Relaxed structures from a DFT study of one Ag atom on free-standing pristine monolayer 1H-MoS2, at 4% biaxial tension

They can include metastable forms and reference structures, such as a clean host or a free molecule. Learned potentials proposed many of the starting structures, and made any amorphous part.

A slab (AgMo27S54, net moment 1 μB), relaxed in r2SCAN+rVV10:
82
Lattice="14.8468 8.5718 0 -14.8468 8.5718 0 0 0 17" pbc="T T F"
S -1.667 0.964 6.111
S 1.665 0.964 6.112
S -6.606 3.815 6.105
S -3.314 3.814 6.107
S -0.001 3.818 6.098
S 3.311 3.814 6.107
S 6.604 3.815 6.105
S -11.541 6.663 6.1
S -8.25 6.671 6.103
S -4.954 6.669 6.103
S -1.652 6.666 6.103
S 1.65 6.666 6.104
S 4.952 6.669 6.103
S 8.247 6.671 6.103
S 11.538 6.664 6.099
S -9.89 9.532 6.107
S -6.596 9.528 6.103
S -3.301 9.52 6.103
S -0.001 9.516 6.105
S 3.299 9.52 6.104
S 6.593 9.528 6.104
S 9.887 9.532 6.107
S -4.947 12.38 6.103
S -1.646 12.37 6.106
S 1.644 12.369 6.106
S 4.944 12.38 6.104
S -0.001 15.218 6.112
Mo -3.325 1.918 7.631
Mo -0.001 1.92 7.608
Mo 3.323 1.918 7.631
Mo -8.254 4.766 7.62
Mo -4.959 4.77 7.622
Mo -1.654 4.764 7.619
Mo 1.651 4.764 7.62
Mo 4.956 4.77 7.622
Mo 8.252 4.766 7.619
Mo -13.187 7.614 7.608
Mo -9.895 7.622 7.619
Mo -6.6 7.623 7.619
Mo -3.303 7.617 7.619
Mo -0.001 7.615 7.62
Mo 3.301 7.617 7.62
Mo 6.598 7.623 7.62
Mo 9.892 7.622 7.619
Mo 13.184 7.614 7.608
Mo -8.24 10.482 7.622
Mo -4.947 10.476 7.619
Mo -1.652 10.466 7.622
Mo 1.65 10.466 7.622
Mo 4.945 10.476 7.62
Mo 8.237 10.482 7.622
Mo -3.298 13.329 7.619
Mo -0.001 13.305 7.631
Mo 3.295 13.329 7.62
S -1.652 0.955 9.123
S 1.649 0.955 9.124
S -6.608 3.816 9.137
S -3.312 3.824 9.136
S -0.001 3.813 9.132
S 3.31 3.824 9.136
S 6.606 3.817 9.137
S -11.545 6.666 9.13
S -8.25 6.671 9.135
S -4.955 6.671 9.137
S -1.652 6.666 9.135
S 1.649 6.666 9.135
S 4.952 6.671 9.137
S 8.248 6.67 9.135
S 11.542 6.666 9.129
S -9.881 9.526 9.137
S -6.593 9.527 9.136
S -3.303 9.519 9.136
S -0.001 9.513 9.137
S 3.3 9.519 9.137
S 6.591 9.527 9.137
S 9.878 9.526 9.137
S -4.947 12.38 9.134
S -1.657 12.365 9.137
S 1.654 12.365 9.138
S 4.944 12.38 9.135
S -0.001 15.236 9.123
Ag -0.002 0.003 10.902

A slab (AgMo27S54, net moment 1 μB), relaxed in r2SCAN+rVV10:
82
Lattice="14.8468 8.5718 0 -14.8468 8.5718 0 0 0 17" pbc="T T F"
S -6.606 3.814 6.155
S -3.314 3.815 6.158
S 0 3.819 6.179
S 3.31 3.818 6.158
S 6.604 3.813 6.154
S -8.254 6.668 6.153
S -4.956 6.67 6.154
S -1.659 6.67 6.156
S 1.657 6.669 6.155
S 4.955 6.67 6.155
S 8.25 6.67 6.153
S -13.191 9.519 6.179
S -9.892 9.53 6.155
S -6.599 9.526 6.15
S -3.302 9.524 6.15
S 0 9.52 6.154
S 3.299 9.525 6.151
S 6.596 9.524 6.151
S 9.891 9.53 6.155
S 13.188 9.52 6.179
S -4.949 12.38 6.15
S -1.651 12.374 6.155
S 1.648 12.374 6.155
S 4.948 12.38 6.151
S -3.299 15.23 6.156
S 0 15.224 6.158
S 3.296 15.23 6.155
Mo -0.001 1.905 7.673
Mo 3.322 1.918 7.678
Mo -4.96 4.769 7.675
Mo -1.674 4.776 7.678
Mo 1.671 4.778 7.679
Mo 4.959 4.768 7.675
Mo 8.252 4.763 7.669
Mo -9.901 7.618 7.67
Mo -6.604 7.623 7.668
Mo -3.306 7.626 7.669
Mo 0 7.619 7.671
Mo 3.304 7.626 7.67
Mo 6.601 7.623 7.669
Mo 9.897 7.621 7.67
Mo -8.24 10.478 7.669
Mo -4.95 10.477 7.667
Mo -1.652 10.471 7.669
Mo 1.65 10.472 7.669
Mo 4.948 10.477 7.668
Mo 8.239 10.478 7.67
Mo 11.521 10.488 7.679
Mo -3.303 13.325 7.67
Mo -0.002 13.322 7.676
Mo 3.301 13.326 7.67
Mo 6.593 13.335 7.669
Mo -1.651 16.164 7.678
Mo 1.651 16.163 7.679
S -3.317 3.818 9.191
S 3.314 3.819 9.191
S 0 3.859 9.187
S -8.252 6.667 9.184
S -4.957 6.676 9.186
S -1.662 6.682 9.186
S 1.659 6.682 9.188
S 4.957 6.675 9.187
S 8.249 6.669 9.184
S -13.156 9.499 9.187
S -9.881 9.526 9.185
S -6.597 9.526 9.185
S -3.303 9.526 9.185
S 0 9.522 9.185
S 3.301 9.527 9.186
S 6.594 9.525 9.185
S 9.879 9.526 9.187
S 13.154 9.501 9.187
S -8.237 12.383 9.186
S -4.95 12.378 9.185
S -1.655 12.37 9.187
S 1.652 12.37 9.187
S 4.949 12.378 9.185
S 8.236 12.384 9.186
S -3.308 15.222 9.186
S 0 15.22 9.191
S 3.306 15.222 9.187
Ag -0.003 1.907 10.85

A slab (AgMo27S54, net moment 1 μB), relaxed in r2SCAN+rVV10:
82
Lattice="14.8468 8.5718 0 -14.8468 8.5718 0 0 0 17" pbc="T T F"
S -3.31 3.795 6.105
S -0.018 3.793 6.11
S 3.317 3.795 6.113
S -8.254 6.643 6.103
S -4.958 6.647 6.103
S -1.662 6.649 6.105
S 4.961 6.646 6.106
S 8.255 6.648 6.104
S 1.648 6.653 6.098
S -13.199 9.481 6.114
S -9.892 9.496 6.101
S -6.6 9.506 6.104
S -3.305 9.504 6.102
S -0.004 9.499 6.102
S 3.302 9.499 6.103
S 6.601 9.503 6.103
S 9.898 9.503 6.103
S 13.19 9.497 6.098
S -8.241 12.368 6.106
S -4.946 12.36 6.103
S -1.65 12.355 6.103
S 1.648 12.351 6.106
S 4.947 12.353 6.104
S 8.244 12.361 6.102
S -3.297 15.215 6.104
S 0.003 15.202 6.109
S 3.296 15.204 6.109
Mo -0.014 1.874 7.609
Mo -4.96 4.742 7.62
Mo -1.675 4.754 7.628
Mo 1.648 4.752 7.606
Mo 4.973 4.753 7.631
Mo -9.899 7.591 7.621
Mo -6.605 7.598 7.619
Mo -3.31 7.602 7.62
Mo -0.005 7.599 7.618
Mo 3.304 7.596 7.619
Mo 6.606 7.602 7.621
Mo 9.901 7.598 7.619
Mo -11.538 10.446 7.61
Mo 1.648 10.448 7.619
Mo -8.247 10.458 7.62
Mo -4.95 10.456 7.619
Mo -1.653 10.451 7.619
Mo 4.951 10.452 7.619
Mo 8.248 10.457 7.618
Mo 11.544 10.455 7.619
Mo -6.59 13.315 7.622
Mo -3.297 13.31 7.62
Mo -0.003 13.3 7.623
Mo 3.299 13.3 7.623
Mo 6.595 13.31 7.619
Mo 1.649 16.14 7.633
Mo -1.65 16.165 7.62
S -3.318 3.79 9.134
S -0.004 3.787 9.121
S 3.3 3.789 9.123
S -8.252 6.642 9.136
S -4.96 6.647 9.136
S 1.647 6.647 9.128
S 8.257 6.649 9.137
S -1.661 6.659 9.134
S 4.96 6.657 9.137
S -13.2 9.501 9.127
S -9.896 9.498 9.131
S -6.599 9.504 9.134
S -3.306 9.505 9.135
S -0.004 9.499 9.135
S 3.302 9.499 9.134
S 6.602 9.506 9.136
S 9.897 9.503 9.134
S 13.193 9.5 9.132
S 1.648 12.347 9.138
S -8.232 12.362 9.138
S -4.943 12.359 9.136
S -1.652 12.352 9.137
S 4.95 12.351 9.136
S 8.243 12.36 9.136
S -3.299 15.215 9.135
S -0.008 15.198 9.138
S 3.307 15.199 9.138
Ag 1.643 2.844 10.902
